Relaxed point defects in CuSc5O8 (F-43m)

Each is one defect in a periodic cell, named by the atoms that it adds and removes. Nearby atoms may have rearranged, and its site needn't be the most stable one. Unless it was free, the lattice is the bulk crystal's, which may come from another functional.

One O vacancy (Cu6O47Sc30, charge +2), loosely relaxed in r2SCAN:
83
Lattice="8.8136 4.4068 -4.4068 4.4068 -8.8136 -4.4068 -4.4068 -4.4068 -8.8136" pbc="T T T"
O 7.584 -7.6 -16.42
Sc 7.696 -7.7 -14.351
O 5.605 -7.627 -14.421
O 7.586 -5.623 -14.427
Sc 5.505 -5.544 -14.339
O 5.423 -3.397 -14.258
Cu 8.829 -4.438 -13.208
Cu 4.188 -0.208 -12.986
Cu 4.708 -8.519 -12.891
O 1.046 -9.86 -12.227
O 7.788 -7.792 -12.206
O 5.42 -5.444 -12.195
O 3.364 -3.385 -12.203
Sc 1.124 -7.72 -12.084
Sc 3.269 -5.52 -12.103
Sc 5.537 -3.292 -12.111
O 3.202 -7.612 -12.008
O 1.199 -5.645 -11.993
O 10.042 -5.602 -12.02
O 7.611 -3.19 -12.007
O 5.622 -1.219 -12.018
Sc 6.601 -6.625 -11.064
Sc 2.205 -11.016 -11.018
Sc 2.188 -2.217 -11.033
O 1.231 -7.614 -10.012
O 3.197 -5.61 -10.024
Sc 9.971 -5.52 -9.964
Sc -1.146 -3.504 -9.96
O 5.629 -3.199 -10.037
O 7.604 -1.202 -10.022
O 3.392 -9.831 -9.851
Sc 3.299 -7.684 -9.918
Sc 1.147 -5.56 -9.919
O -1.046 -5.498 -9.853
O 7.777 -5.442 -9.9
Sc 7.697 -3.247 -9.947
Sc 5.526 -1.122 -9.943
O 3.36 -1.04 -9.853
O 5.436 1.031 -9.864
O 5.464 -7.752 -9.815
O 0.977 -3.359 -9.847
O 9.834 -3.385 -9.836
Cu 4.207 -4.153 -9.001
Sc 7.662 -5.546 -7.909
O 3.403 -7.762 -7.765
O 1.016 -5.424 -7.788
O 9.787 -5.448 -7.767
O 7.768 -3.424 -7.761
O -1.04 -3.349 -7.827
O 5.44 -1.033 -7.798
Sc 3.302 -9.936 -7.698
Sc 5.557 -7.66 -7.657
Sc -1.124 -5.54 -7.658
Sc 1.106 -3.273 -7.69
Sc 9.914 -3.298 -7.684
Sc 3.303 -1.128 -7.704
Sc 5.539 1.135 -7.717
O 3.18 -3.197 -7.588
O 1.215 -1.198 -7.602
O 10.007 -1.225 -7.595
O 7.609 1.22 -7.619
O 5.684 -5.583 -7.52
Sc 2.149 -6.636 -6.637
Sc 6.585 -2.219 -6.619
O 5.69 -7.523 -5.584
O 1.203 -3.164 -5.615
O 3.21 -1.204 -5.622
O 5.608 1.223 -5.641
O 7.613 3.188 -5.621
Sc 5.294 -5.553 -5.545
Sc 3.257 -3.254 -5.515
Sc 1.135 -1.095 -5.518
Sc 7.685 1.104 -5.548
O 3.302 -5.449 -5.447
O 5.453 -3.433 -5.433
O 7.767 -1.055 -5.445
Cu 4.715 -0.237 -4.627
Cu 0.093 -4.339 -4.332
O 3.379 -3.391 -3.379
O 1.057 -0.998 -3.364
Sc 3.251 -5.529 -3.248
O 3.22 1.302 -3.111
Sc 2.173 -2.251 -2.227

One O vacancy (Cu6O47Sc30, charge +1, atomic moments summing to 0.5 μB), relaxed in r2SCAN:
83
Lattice="8.8136 4.4068 -4.4068 4.4068 -8.8136 -4.4068 -4.4068 -4.4068 -8.8136" pbc="T T T"
O 7.589 -7.602 -16.418
O 5.608 -7.618 -14.423
O 7.593 -5.622 -14.431
Sc 7.694 -7.694 -14.348
Sc 5.521 -5.537 -14.342
O 5.431 -3.386 -14.253
Cu 8.816 -4.426 -13.209
Cu 4.573 -8.647 -13.033
Cu 4.209 -0.193 -13.017
O 1.034 -9.853 -12.202
O 7.783 -7.786 -12.197
O 5.429 -5.444 -12.191
O 3.367 -3.383 -12.197
Sc 1.122 -7.71 -12.089
Sc 3.275 -5.526 -12.1
Sc 5.535 -3.289 -12.101
O 3.197 -7.61 -12.011
O 1.203 -5.633 -11.999
O 10.031 -5.61 -12.016
O 7.605 -3.193 -12.009
O 5.622 -1.216 -12.012
Sc 2.208 -11.015 -11.023
Sc 6.608 -6.616 -11.035
Sc 2.196 -2.208 -11.023
O 1.216 -7.609 -10.019
O 3.194 -5.62 -10.025
Sc 9.948 -5.524 -9.951
Sc -1.136 -3.391 -9.95
O 5.623 -3.199 -10.027
O 7.604 -1.206 -10.024
Sc 3.287 -7.689 -9.925
O -1.039 -5.461 -9.85
Sc 1.128 -5.546 -9.928
O 7.778 -5.44 -9.865
Sc 7.693 -3.263 -9.941
Sc 5.534 -1.123 -9.937
O 5.438 1.031 -9.857
O 3.384 -9.839 -9.849
O 5.447 -7.77 -9.839
O 1.009 -3.37 -9.848
O 9.84 -3.378 -9.841
O 3.368 -1.034 -9.845
Cu 4.224 -4.212 -8.986
O 3.381 -7.775 -7.775
Sc 7.672 -5.542 -7.797
O 1.027 -5.432 -7.784
O 9.818 -5.444 -7.778
O -1.033 -3.366 -7.799
O 7.773 -3.394 -7.773
O 5.441 -1.032 -7.79
Sc 3.292 -9.936 -7.695
Sc 5.542 -7.675 -7.675
Sc -1.122 -5.533 -7.674
Sc 1.114 -3.277 -7.694
Sc 9.92 -3.295 -7.684
Sc 3.294 -1.124 -7.696
Sc 5.537 1.133 -7.708
O 5.65 -5.606 -7.559
O 3.191 -3.195 -7.594
O 1.211 -1.202 -7.606
O 10.013 -1.223 -7.598
O 7.606 1.214 -7.614
Sc 2.182 -6.62 -6.619
Sc 6.597 -2.212 -6.609
O 5.655 -7.563 -5.606
O 1.209 -3.179 -5.623
O 3.203 -1.205 -5.619
O 5.614 1.221 -5.634
O 7.605 3.191 -5.624
Sc 5.419 -5.544 -5.538
Sc 3.272 -3.272 -5.524
Sc 1.13 -1.109 -5.523
Sc 7.687 1.115 -5.541
O 3.348 -5.442 -5.441
O 5.442 -3.4 -5.435
O 7.778 -1.043 -5.441
Cu 4.649 -0.193 -4.597
Cu 0.088 -4.347 -4.347
O 3.374 -3.383 -3.376
O 1.042 -1.02 -3.372
Sc 3.266 -5.532 -3.269
O 3.201 1.255 -3.153
Sc 2.188 -2.223 -2.213

One Cu vacancy (Cu5O48Sc30, charge -1), loosely relaxed in r2SCAN:
83
Lattice="8.8136 4.4068 -4.4068 4.4068 -8.8136 -4.4068 -4.4068 -4.4068 -8.8136" pbc="T T T"
O 7.554 -7.544 -16.372
O 3.212 -10.006 -14.442
Sc 7.686 -7.68 -14.365
O 5.603 -7.597 -14.421
O 7.597 -5.598 -14.419
Sc 5.529 -5.528 -14.344
O 5.439 -3.374 -14.256
Cu 4.41 -8.818 -13.217
Cu 8.816 -4.413 -13.212
O 1.032 -9.833 -12.191
O 7.776 -7.783 -12.188
O 5.435 -5.437 -12.187
O 3.374 -3.376 -12.19
Sc 1.121 -7.683 -12.098
Sc 3.283 -5.526 -12.099
Sc 5.537 -3.259 -12.096
O 3.191 -7.597 -12.015
O 1.211 -5.613 -12.008
O 10.012 -5.624 -12.028
O 7.618 -3.205 -12.008
O 5.668 -1.252 -11.969
Sc 2.194 -11.023 -11.033
Sc 6.611 -6.605 -11.022
Sc 2.212 -2.194 -11.028
O 1.21 -7.6 -10.026
O 3.198 -5.618 -10.028
O 5.621 -3.207 -10.014
O 7.617 -1.213 -10.017
Sc 5.535 -1.126 -9.962
O 3.368 -9.848 -9.867
O 5.437 -7.781 -9.86
Sc 3.282 -7.69 -9.944
Sc 1.127 -5.529 -9.938
Sc 9.954 -5.531 -9.946
O -1.024 -5.436 -9.852
O 7.78 -5.437 -9.852
O 1.048 -3.372 -9.851
O 9.85 -3.371 -9.853
Sc -1.133 -3.274 -9.948
Sc 7.694 -3.282 -9.939
O 3.372 -1.03 -9.847
O 5.439 1.035 -9.848
Cu 4.412 -4.414 -8.81
Cu 8.813 -0.005 -8.806
O 3.374 -7.778 -7.794
O 1.047 -5.439 -7.782
O 9.851 -5.435 -7.786
O -1.023 -3.371 -7.786
O 7.78 -3.369 -7.784
O 5.436 -1.035 -7.784
Sc 3.279 -9.94 -7.686
Sc 5.536 -7.683 -7.679
Sc -1.138 -5.533 -7.689
Sc 7.696 -5.523 -7.698
Sc 1.129 -3.284 -7.695
Sc 9.954 -3.275 -7.691
Sc 3.284 -1.121 -7.697
Sc 5.527 1.121 -7.694
O 5.624 -5.603 -7.619
O 3.199 -3.192 -7.604
O 1.212 -1.214 -7.608
O 10.009 -1.193 -7.598
O 7.596 1.201 -7.621
Sc 2.217 -6.612 -6.608
Sc 6.611 -2.2 -6.616
O 5.672 -7.55 -5.671
O 7.554 3.149 -5.68
O 1.21 -3.194 -5.623
O 3.189 -1.207 -5.624
O 5.603 1.199 -5.624
Sc 5.536 -5.543 -5.539
Sc 3.282 -3.277 -5.532
Sc 1.119 -1.122 -5.538
Sc 7.685 1.143 -5.538
O 3.375 -5.427 -5.44
O 5.437 -3.362 -5.44
O 7.778 -1.034 -5.438
Cu 4.411 -0.005 -4.405
O 3.37 -3.357 -3.375
O 1.035 -1.031 -3.387
Sc 3.275 -5.538 -3.277
O 3.211 1.221 -3.216
Sc 2.196 -2.191 -2.199

One Sc vacancy (Cu6O48Sc29, charge -3), relaxed in r2SCAN:
83
Lattice="8.8136 4.4068 -4.4068 4.4068 -8.8136 -4.4068 -4.4068 -4.4068 -8.8136" pbc="T T T"
O 7.59 -7.551 -16.409
O 3.215 -9.999 -14.423
Sc 7.688 -7.691 -14.376
O 5.636 -7.582 -14.448
O 7.599 -5.606 -14.41
Sc 5.527 -5.541 -14.352
O 5.42 -3.388 -14.253
Cu 4.202 -9.014 -12.99
O 7.798 -7.79 -12.225
O 5.424 -5.427 -12.212
O 3.352 -3.375 -12.205
O 1.029 -9.799 -12.127
Sc 1.133 -7.682 -12.052
Sc 3.252 -5.538 -12.132
Sc 5.527 -3.272 -12.1
O 3.195 -7.585 -11.995
O 1.224 -5.62 -11.972
O 10.033 -5.621 -12.015
O 7.613 -3.194 -12.024
O 5.646 -1.232 -12.011
Sc 6.617 -6.608 -11.055
Sc 2.24 -10.981 -11.03
Sc 2.142 -2.222 -11.046
O 5.428 -7.788 -10.072
O 3.184 -5.555 -10.061
O 5.643 -3.173 -10.058
O 1.229 -7.572 -9.997
Sc 9.908 -5.541 -9.955
Sc -1.156 -3.275 -9.966
O 7.609 -1.197 -10.022
Sc 5.529 -1.129 -9.973
Sc 1.109 -5.516 -9.932
O 7.783 -5.423 -9.86
O 9.84 -3.369 -9.856
Sc 7.684 -3.273 -9.941
O 3.36 -1.048 -9.887
O 5.454 1.043 -9.884
O 3.406 -9.814 -9.822
Sc 3.37 -7.64 -9.848
O -1.019 -5.43 -9.827
O 1.07 -3.369 -9.785
Cu 0.043 -8.815 -8.804
Cu 4.424 -5.02 -8.79
O 3.177 -7.801 -7.798
O 1.033 -5.427 -7.766
O 9.88 -5.383 -7.805
O 7.825 -3.326 -7.803
O 5.446 -1.041 -7.811
Sc 3.367 -9.856 -7.659
Sc 7.654 -5.555 -7.698
Sc -1.123 -5.514 -7.689
O -0.991 -3.377 -7.727
Sc 9.95 -3.27 -7.698
Sc 3.284 -1.145 -7.735
Sc 5.554 1.147 -7.726
Sc 1.128 -3.263 -7.646
O 3.189 -3.174 -7.565
O 1.234 -1.204 -7.589
O 10.031 -1.176 -7.604
O 7.6 1.217 -7.613
O 5.701 -5.251 -7.506
Sc 2.215 -6.599 -6.604
Sc 6.574 -2.259 -6.641
O 3.263 -1.214 -5.658
O 5.626 1.232 -5.671
Sc 5.531 -5.558 -5.55
O 1.237 -3.17 -5.594
Sc 7.66 1.088 -5.564
O 7.578 3.16 -5.573
Sc 3.291 -3.289 -5.528
O 7.753 -1.058 -5.469
O 3.379 -5.416 -5.411
O 5.437 -3.333 -5.375
Sc 1.182 -1.028 -5.441
O 5.701 -7.515 -5.288
Cu 4.432 -8.806 -5.031
Cu 0.014 -4.388 -4.399
Cu 3.823 0.014 -4.375
O 3.38 -3.365 -3.355
O 1.013 -1.233 -3.392
Sc 3.299 -5.518 -3.271
O 3.554 1.309 -3.107
Sc 2.199 -2.197 -2.191

One interstitial O atom (Cu6O49Sc30, charge -2), loosely relaxed in r2SCAN:
85
Lattice="8.8136 4.4068 -4.4068 4.4068 -8.8136 -4.4068 -4.4068 -4.4068 -8.8136" pbc="T T T"
Cu 8.76 -8.76 -17.556
O 7.621 -7.544 -16.393
O 3.135 -10.044 -14.443
O 7.559 -5.57 -14.399
O 5.682 -7.711 -14.338
Sc 7.741 -7.642 -14.347
Sc 5.476 -5.636 -14.273
O 5.409 -3.428 -14.198
Cu 4.301 -8.897 -13.252
O 1.032 -9.868 -12.213
Sc 1.316 -7.754 -12.183
O 7.817 -7.77 -12.17
O 3.415 -3.341 -12.174
O 1.293 -5.602 -12.055
O 5.468 -5.416 -12.126
Sc 5.585 -3.269 -12.108
O 3.365 -7.541 -11.957
O 10.002 -5.611 -11.991
Sc 3.311 -5.471 -12.02
O 7.646 -3.175 -11.984
O 5.631 -1.197 -11.997
Sc 2.207 -11.011 -11.056
Sc 6.636 -6.608 -11.009
Sc 2.233 -2.205 -11.003
O 1.277 -7.614 -10.024
Sc 1.024 -5.587 -10.028
O 3.156 -5.549 -9.979
Sc -1.18 -3.328 -9.969
O 5.656 -3.173 -10.011
O 7.629 -1.183 -10.014
O 3.317 -9.785 -9.867
Sc 3.287 -7.6 -9.884
O -1.071 -5.452 -9.859
Sc 9.944 -5.54 -9.925
O 0.993 -3.386 -9.95
Sc 7.724 -3.263 -9.906
Sc 5.544 -1.114 -9.934
O 5.437 -7.728 -9.847
O 7.79 -5.427 -9.842
O 9.866 -3.391 -9.822
O 3.417 -1.024 -9.837
O 5.473 1.046 -9.839
Cu 0.059 -8.795 -8.849
Cu 4.368 -4.344 -8.76
O 9.832 -5.521 -7.771
O 1.024 -5.424 -7.835
O -1.055 -3.368 -7.848
O 7.774 -3.423 -7.765
Sc 1.174 -3.242 -7.831
O 5.473 -1.025 -7.772
Sc 3.272 -9.927 -7.698
O 3.349 -7.752 -7.748
Sc 5.516 -7.709 -7.699
Sc -1.11 -5.506 -7.725
Sc 7.652 -5.546 -7.688
O 1.273 -1.133 -7.726
Sc 5.548 1.128 -7.677
O 5.591 -5.623 -7.619
Sc 9.99 -3.394 -7.62
O 3.206 -3.177 -7.552
Sc 3.33 -1.135 -7.647
O 7.581 1.249 -7.576
O 9.87 -1.475 -7.427
Sc 2.159 -6.569 -6.603
Sc 6.623 -2.221 -6.601
O 1.031 -3.035 -5.906
Sc 1.032 -1.062 -5.653
O 5.573 -7.61 -5.64
O 3.119 -1.183 -5.579
O 5.618 1.209 -5.606
O 7.609 3.203 -5.61
Sc 5.432 -5.538 -5.547
O 5.449 -3.389 -5.474
Sc 7.707 1.122 -5.533
O 3.309 -5.407 -5.414
O 7.757 -1.042 -5.385
Sc 3.066 -3.247 -5.323
Cu 0.046 -4.51 -4.55
Cu 4.428 -0.065 -4.411
O 1.682 -3.736 -3.753
O 0.968 -0.984 -3.447
Sc 3.083 -5.308 -3.241
O 3.794 -3.214 -3.228
O 3.164 1.199 -3.226
Sc 2.103 -2.367 -2.386

One interstitial O atom (Cu6O49Sc30, charge -1, atomic moments summing to 1 μB), loosely relaxed in r2SCAN:
85
Lattice="8.8136 4.4068 -4.4068 4.4068 -8.8136 -4.4068 -4.4068 -4.4068 -8.8136" pbc="T T T"
Cu 8.738 -8.761 -17.568
O 7.596 -7.521 -16.404
O 3.136 -10.035 -14.436
O 5.657 -7.664 -14.38
Sc 7.725 -7.64 -14.354
O 7.532 -5.564 -14.421
Sc 5.453 -5.599 -14.296
O 5.41 -3.406 -14.212
Cu 4.373 -8.872 -13.277
O 1.011 -9.865 -12.215
Sc 1.327 -7.752 -12.172
O 7.799 -7.773 -12.181
O 5.47 -5.412 -12.154
O 3.409 -3.337 -12.173
Sc 5.572 -3.259 -12.106
O 3.372 -7.546 -11.968
O 1.298 -5.601 -12.047
O 10.001 -5.612 -12.001
Sc 3.317 -5.473 -12.027
O 7.636 -3.17 -11.983
O 5.638 -1.185 -11.984
Sc 2.195 -11.01 -11.063
Sc 6.627 -6.61 -11.012
Sc 2.222 -2.201 -11.004
O 1.286 -7.62 -10.021
Sc 1.041 -5.59 -10.018
O 3.168 -5.559 -9.981
Sc -1.171 -3.312 -9.962
O 5.651 -3.158 -10.009
O 7.679 -1.149 -9.97
O 3.319 -9.803 -9.866
Sc 3.3 -7.614 -9.894
Sc 9.934 -5.54 -9.935
O 0.999 -3.389 -9.931
Sc 7.713 -3.269 -9.911
Sc 5.546 -1.103 -9.926
O 5.445 -7.76 -9.848
O -1.066 -5.451 -9.848
O 7.782 -5.425 -9.844
O 9.856 -3.383 -9.833
O 3.408 -1.016 -9.834
O 5.459 1.05 -9.841
Cu 0.042 -8.793 -8.856
Cu 4.369 -4.35 -8.756
O 3.369 -7.771 -7.761
O 9.828 -5.502 -7.777
O 1.027 -5.436 -7.818
O -1.058 -3.373 -7.842
O 7.758 -3.424 -7.772
Sc 1.166 -3.268 -7.821
O 5.46 -1.026 -7.769
Sc 3.269 -9.934 -7.698
Sc 5.532 -7.722 -7.698
Sc 7.647 -5.551 -7.686
Sc -1.108 -5.506 -7.715
O 1.244 -1.173 -7.694
Sc 3.311 -1.136 -7.65
Sc 5.536 1.129 -7.676
O 5.584 -5.635 -7.623
Sc 9.967 -3.384 -7.646
O 7.587 1.226 -7.589
O 3.195 -3.182 -7.534
O 9.77 -1.426 -7.518
Sc 2.185 -6.601 -6.624
Sc 6.607 -2.229 -6.596
O 0.961 -3.123 -5.86
O 5.577 -7.618 -5.635
Sc 5.437 -5.552 -5.555
O 3.109 -1.195 -5.578
Sc 1.026 -1.089 -5.63
O 5.612 1.211 -5.611
O 7.601 3.202 -5.614
O 5.42 -3.394 -5.469
Sc 7.695 1.127 -5.525
O 3.302 -5.409 -5.418
O 7.746 -1.036 -5.395
Sc 3.121 -3.236 -5.332
Cu 0.225 -4.482 -4.495
Cu 4.431 -0.072 -4.403
O 1.752 -3.728 -3.738
O 0.977 -1.008 -3.433
Sc 3.123 -5.32 -3.243
O 3.804 -3.198 -3.213
O 3.177 1.195 -3.22
Sc 2.148 -2.316 -2.334

One interstitial Sc atom (Cu6O48Sc31, charge +3), relaxed in r2SCAN:
85
Lattice="8.8136 4.4068 -4.4068 4.4068 -8.8136 -4.4068 -4.4068 -4.4068 -8.8136" pbc="T T T"
O 7.502 -7.556 -16.348
O 5.571 -7.556 -14.419
O 7.576 -5.587 -14.422
Sc 5.524 -5.463 -14.35
Sc 7.628 -7.668 -14.304
O 5.317 -3.318 -14.151
Cu 4.668 -8.651 -13.017
O 1.021 -9.909 -12.247
Sc 1.166 -7.839 -12.153
O 7.78 -7.809 -12.175
O 5.389 -5.484 -12.177
O 3.327 -3.422 -12.183
O 5.641 -1.276 -12.19
O 3.201 -7.615 -12.063
Sc 3.276 -5.562 -12.113
O 1.002 -5.686 -12.012
O 10.061 -5.594 -12.037
Sc 5.504 -3.393 -12.039
O 7.588 -3.265 -11.976
Sc 2.192 -11.084 -11.076
Sc 6.617 -6.636 -11.023
Sc 2.216 -2.211 -11.012
O 1.227 -7.679 -10.083
O 3.153 -5.666 -10.057
O 7.562 -1.23 -10.06
Sc 3.284 -7.74 -9.992
O -1.148 -5.465 -9.971
Sc 9.991 -5.461 -9.977
O 5.588 -3.188 -10.001
Sc 5.497 -1.127 -9.971
O 3.366 -9.902 -9.907
O 5.437 -7.852 -9.894
Sc 1.12 -5.645 -9.891
O 7.824 -5.473 -9.864
O 1.036 -3.455 -9.895
Sc -1.05 -3.292 -9.933
Sc 7.663 -3.318 -9.921
O 5.397 1.015 -9.902
O 9.844 -3.369 -9.836
O 3.367 -1.022 -9.833
Cu -0.032 -8.744 -8.832
Cu 4.4 -4.463 -8.838
Cu 8.767 -0.096 -8.826
Sc 3.27 -10.008 -7.801
O 3.387 -7.838 -7.834
Sc 5.497 -7.691 -7.818
O 1.031 -5.498 -7.816
O 9.869 -5.459 -7.812
O 7.756 -3.463 -7.792
O -1.028 -3.446 -7.825
Sc 1.141 -3.334 -7.755
O 5.426 -1.029 -7.816
Sc 5.51 1.149 -7.775
O 5.64 -5.68 -7.664
Sc -1.075 -5.619 -7.67
Sc 7.738 -5.616 -7.738
Sc 9.862 -3.264 -7.659
O 3.213 -3.205 -7.67
Sc 3.305 -1.144 -7.688
O 7.568 1.162 -7.669
O 1.226 -1.262 -7.63
O 9.981 -1.184 -7.595
Sc 6.597 -2.249 -6.668
Sc 2.207 -6.673 -6.644
O 5.624 -7.826 -5.68
O 7.574 -5.714 -5.697
O 1.193 -3.279 -5.704
O 5.605 1.309 -5.709
O 7.78 3.145 -5.702
Sc 5.551 -5.546 -5.604
Sc 3.263 -3.422 -5.629
Sc 1.053 -1.235 -5.604
Sc 7.661 1.021 -5.606
O 3.377 -5.512 -5.472
O 5.456 -3.456 -5.512
O 3.146 -1.303 -5.479
O 7.747 -1.08 -5.455
Cu 4.327 -7.911 -4.384
Cu 5.196 0.148 -4.38
O 3.468 -3.335 -3.523
Sc 3.229 -1.279 -3.353
O 1.113 -1.051 -3.328
Sc 3.208 -5.419 -3.245
O 3.197 0.991 -3.235
Sc 1.067 -1.262 -1.073

One interstitial Sc atom (Cu6O48Sc31, charge +2, atomic moments summing to 0.8 μB), loosely relaxed in r2SCAN:
85
Lattice="8.8136 4.4068 -4.4068 4.4068 -8.8136 -4.4068 -4.4068 -4.4068 -8.8136" pbc="T T T"
O 7.499 -7.564 -16.353
O 5.569 -7.557 -14.422
O 7.573 -5.588 -14.428
Sc 5.517 -5.462 -14.353
Sc 7.629 -7.668 -14.307
O 5.313 -3.334 -14.156
Cu 4.68 -8.653 -13.013
O 1.022 -9.909 -12.25
Sc 1.168 -7.836 -12.152
O 7.777 -7.802 -12.182
O 5.388 -5.48 -12.182
O 3.325 -3.426 -12.175
O 5.618 -1.278 -12.168
O 3.205 -7.621 -12.061
Sc 3.262 -5.566 -12.102
O 1.036 -5.694 -12.027
O 10.055 -5.598 -12.045
Sc 5.494 -3.381 -12.042
O 7.581 -3.265 -11.983
Sc 2.195 -11.077 -11.072
Sc 6.612 -6.631 -11.03
Sc 2.217 -2.209 -11.01
O 1.221 -7.681 -10.081
O 7.567 -1.233 -10.062
Sc 3.28 -7.744 -9.987
O 3.161 -5.674 -10.047
Sc 9.998 -5.457 -9.986
O 5.589 -3.187 -10
Sc 5.499 -1.121 -9.988
O 3.356 -9.899 -9.913
O 5.441 -7.845 -9.897
Sc 1.099 -5.641 -9.896
O -1.107 -5.453 -9.925
O 7.815 -5.471 -9.87
O 1.042 -3.447 -9.891
Sc -1.047 -3.288 -9.928
Sc 7.666 -3.31 -9.926
O 5.393 1.02 -9.903
O 9.841 -3.365 -9.837
O 3.362 -1.017 -9.835
Cu -0.026 -8.754 -8.822
Cu 4.403 -4.466 -8.844
Cu 8.772 -0.075 -8.84
Sc 3.295 -10.007 -7.784
O 3.379 -7.834 -7.829
Sc 5.491 -7.686 -7.818
Sc 7.738 -5.611 -7.75
O 1.041 -5.492 -7.802
O 9.863 -5.457 -7.806
O 7.753 -3.457 -7.792
O -1.029 -3.438 -7.82
O 5.428 -1.026 -7.819
Sc 5.516 1.149 -7.778
O 5.639 -5.676 -7.663
Sc -1.09 -5.613 -7.705
Sc 1.14 -3.336 -7.738
Sc 9.859 -3.267 -7.663
O 3.214 -3.204 -7.672
Sc 3.298 -1.142 -7.675
O 7.573 1.16 -7.657
O 1.217 -1.266 -7.626
O 9.98 -1.19 -7.6
Sc 6.592 -2.241 -6.669
Sc 2.207 -6.665 -6.643
O 5.628 -7.831 -5.681
O 7.575 -5.712 -5.704
O 1.206 -3.28 -5.685
O 5.589 1.311 -5.713
O 7.747 3.144 -5.673
Sc 5.549 -5.558 -5.601
Sc 3.281 -3.407 -5.628
Sc 1.073 -1.232 -5.569
Sc 7.649 1.031 -5.585
O 3.382 -5.508 -5.472
O 5.468 -3.466 -5.513
O 3.176 -1.303 -5.508
O 7.75 -1.08 -5.461
Cu 4.332 -7.953 -4.378
Cu 5.18 0.112 -4.417
O 3.471 -3.349 -3.518
O 1.073 -1.036 -3.355
Sc 3.208 -5.427 -3.253
Sc 3.207 -1.286 -3.306
O 3.194 0.994 -3.231
Sc 1.108 -1.279 -1.134

O in place of one Cu atom (Cu5O49Sc30, charge -1), loosely relaxed in r2SCAN:
84
Lattice="8.8136 4.4068 -4.4068 4.4068 -8.8136 -4.4068 -4.4068 -4.4068 -8.8136" pbc="T T T"
O 7.558 -7.512 -16.347
O 3.172 -9.989 -14.412
O 5.621 -7.616 -14.404
O 7.597 -5.593 -14.389
Sc 7.703 -7.663 -14.347
Sc 5.51 -5.55 -14.319
O 5.485 -3.449 -14.194
Cu 4.379 -8.787 -13.228
O 0.998 -9.82 -12.18
O 7.802 -7.775 -12.17
O 5.432 -5.476 -12.163
Sc 1.085 -7.672 -12.082
Sc 3.272 -5.534 -12.096
O 3.417 -3.444 -12.128
O 3.161 -7.61 -12.014
O 1.198 -5.605 -12.012
Sc 5.568 -3.308 -12.048
O 7.651 -3.211 -11.966
O 5.685 -1.287 -11.96
O 10.086 -5.613 -11.939
Sc 2.177 -11.027 -11.07
Sc 2.239 -2.165 -11.091
Sc 6.607 -6.618 -11.011
O 1.198 -7.587 -10.013
O 3.186 -5.62 -10.02
Sc -1.131 -3.258 -9.955
O 5.637 -3.193 -9.976
O 7.628 -1.176 -10.011
Sc 5.538 -1.111 -9.969
O 3.366 -9.852 -9.905
O 5.418 -7.764 -9.86
Sc 3.267 -7.668 -9.948
Sc 9.813 -5.552 -9.911
Sc 1.121 -5.505 -9.944
O -1.036 -5.426 -9.853
O 1.06 -3.345 -9.883
Sc 7.701 -3.227 -9.893
O 3.386 -1.022 -9.864
O 7.735 -5.417 -9.818
O 9.84 -3.378 -9.838
O 5.46 1.051 -9.835
Cu -0.027 -8.782 -8.821
Cu 4.411 -4.385 -8.784
Sc 3.295 -9.972 -7.816
O 3.348 -7.798 -7.799
O 1.049 -5.43 -7.787
O -1.022 -3.37 -7.797
O 7.77 -3.34 -7.751
O 5.45 -1.028 -7.781
Sc 5.508 -7.695 -7.66
Sc -1.132 -5.534 -7.694
Sc 7.625 -5.484 -7.655
O 9.745 -5.431 -7.738
Sc 1.132 -3.27 -7.722
Sc 9.969 -3.296 -7.674
Sc 3.301 -1.127 -7.721
Sc 5.559 1.099 -7.664
O 5.565 -5.608 -7.596
O 3.198 -3.19 -7.598
O 1.231 -1.199 -7.642
O 9.984 -1.202 -7.575
O 7.606 1.201 -7.588
Sc 2.198 -6.62 -6.606
Sc 6.602 -2.178 -6.579
O 8.414 3.203 -5.854
O 5.674 -7.544 -5.66
O 1.198 -3.164 -5.649
O 3.201 -1.191 -5.647
Sc 1.137 -1.084 -5.581
O 5.625 1.205 -5.615
Sc 5.495 -5.549 -5.515
Sc 3.262 -3.265 -5.517
Sc 7.741 1.215 -5.474
O 3.339 -5.422 -5.425
O 5.415 -3.356 -5.424
O 7.772 -0.993 -5.42
O 7.369 3.206 -4.798
Cu 0.079 -4.412 -4.424
Cu 4.39 0.021 -4.38
O 1.06 -1.025 -3.471
Sc 3.242 -5.506 -3.25
O 3.324 -3.324 -3.348
O 3.184 1.244 -3.22
Sc 2.114 -2.164 -2.154
